Relaxed surfaces of Y2Cr3S12 (P-1)

Miller indices refer to the conventional cell with roughly a = 6.1 Å, b = 6.0 Å, c = 11.6 Å, alpha = 82.1°, beta = 108.5°, gamma = 120.2°. A slab's termination, or an adsorbate's site, needn't be the most stable one. Unless it was free, the lattice is the bulk crystal's, which may come from another functional.

A (001) slab (6 Cr, 24 S and 4 Y atoms), relaxed in r2SCAN:
34
Lattice="6.0528 0 0 0.0917 10.6141 0 0 0 24.9431" pbc="T T F"
S 0.586 5.226 7.409
S 3.658 10.533 7.409
S 1.202 2.019 7.798
S 4.274 7.326 7.798
S 0.046 3.563 8.45
S 3.118 8.87 8.45
Y 3.419 1.829 9.323
Y 0.439 7.136 9.323
S 2.467 3.659 11.121
S 5.539 8.966 11.121
S 2.439 0.156 11.151
S 5.454 1.879 11.189
S 5.511 5.463 11.151
S 2.473 7.186 11.189
Cr 4.46 0.131 12.48
Cr 1.438 1.901 12.472
Cr 4.468 3.672 12.463
Cr 1.48 5.438 12.48
Cr 4.51 7.209 12.472
Cr 1.488 8.979 12.463
S 0.409 0.144 13.822
S 3.475 1.924 13.754
S 0.437 3.647 13.792
S 3.481 5.451 13.822
S 0.494 7.231 13.754
S 3.509 8.954 13.792
Y 5.509 1.974 15.62
Y 2.529 7.281 15.62
S 2.83 0.24 16.493
S 5.902 5.547 16.493
S 1.674 1.784 17.145
S 4.746 7.091 17.145
S 5.362 3.884 17.534
S 2.381 9.191 17.534
